Relaxed crystal structures

SrB4Se7 (Pmn21), relaxed in r2SCAN:
{"group": "Pmn2_1", "cell": {"a": 14.033, "b": 5.852, "c": 5.651}, "sites": [["Sr", "2a", 0, 0.1827, 0], ["B", "4b", 0.1233, 0.6714, 0.3866], ["B", "4b", 0.2479, 0.1746, 0.404], ["Se", "2a", 0, 0.8257, 0.5067], ["Se", "4b", 0.1226, 0.3334, 0.483], ["Se", "4b", 0.1237, 0.7122, 0.024], ["Se", "4b", 0.2429, 0.8363, 0.524]]}

BaB4Se7 (Pmn21), relaxed in r2SCAN:
{"group": "Pmn2_1", "cell": {"a": 14.147, "b": 5.915, "c": 5.705}, "sites": [["Ba", "2a", 0, 0.1943, 0], ["B", "4b", 0.1241, 0.6718, 0.3965], ["B", "4b", 0.248, 0.1753, 0.4169], ["Se", "2a", 0, 0.8192, 0.5163], ["Se", "4b", 0.1251, 0.3377, 0.495], ["Se", "4b", 0.1255, 0.7111, 0.0368], ["Se", "4b", 0.2414, 0.84, 0.5375]]}

CaB4S7 (Pmn21), relaxed in r2SCAN:
{"group": "Pmn2_1", "cell": {"a": 13.165, "b": 5.469, "c": 5.27}, "sites": [["Ca", "2a", 0, 0.1569, 0], ["B", "4b", 0.1228, 0.6694, 0.3721], ["B", "4b", 0.2475, 0.1744, 0.389], ["S", "2a", 0, 0.8238, 0.4877], ["S", "4b", 0.1232, 0.3328, 0.4668], ["S", "4b", 0.1255, 0.7123, 0.0106], ["S", "4b", 0.2402, 0.8385, 0.5111]]}

BaB4S7 (Pmn21), relaxed in r2SCAN:
{"group": "Pmn2_1", "cell": {"a": 13.388, "b": 5.581, "c": 5.38}, "sites": [["Ba", "2a", 0, 0.1987, 0], ["B", "4b", 0.1243, 0.6715, 0.4076], ["B", "4b", 0.248, 0.1761, 0.4302], ["S", "2a", 0, 0.8093, 0.5247], ["S", "4b", 0.1284, 0.7126, 0.0527], ["S", "4b", 0.1283, 0.3415, 0.5037], ["S", "4b", 0.2371, 0.8459, 0.5536]]}

BaAl4Se7 (Pmn21), relaxed in r2SCAN:
{"group": "Pmn2_1", "cell": {"a": 15.604, "b": 6.57, "c": 6.247}, "sites": [["Ba", "2a", 0, 0.1439, 0], ["Al", "4b", 0.1201, 0.6686, 0.3636], ["Al", "4b", 0.2483, 0.183, 0.3813], ["Se", "2a", 0, 0.8578, 0.4843], ["Se", "4b", 0.1148, 0.3237, 0.474], ["Se", "4b", 0.1168, 0.6923, -0.0161], ["Se", "4b", 0.2475, 0.1727, -0.0106]]}

CaAl4S7 (Pmn21), relaxed in r2SCAN:
{"group": "Pmn2_1", "cell": {"a": 15.12, "b": 6.263, "c": 6.064}, "sites": [["Ca", "2a", 0, 0.0793, 0.06], ["Al", "4b", 0.1203, 0.6522, 0.2828], ["Al", "4b", 0.2507, 0.1648, 0.2942], ["S", "2a", 0, 0.812, 0.4204], ["S", "4b", 0.1191, 0.3064, 0.3714], ["S", "4b", 0.1185, 0.7286, -0.0788], ["S", "4b", 0.2552, 0.1824, -0.0856]]}
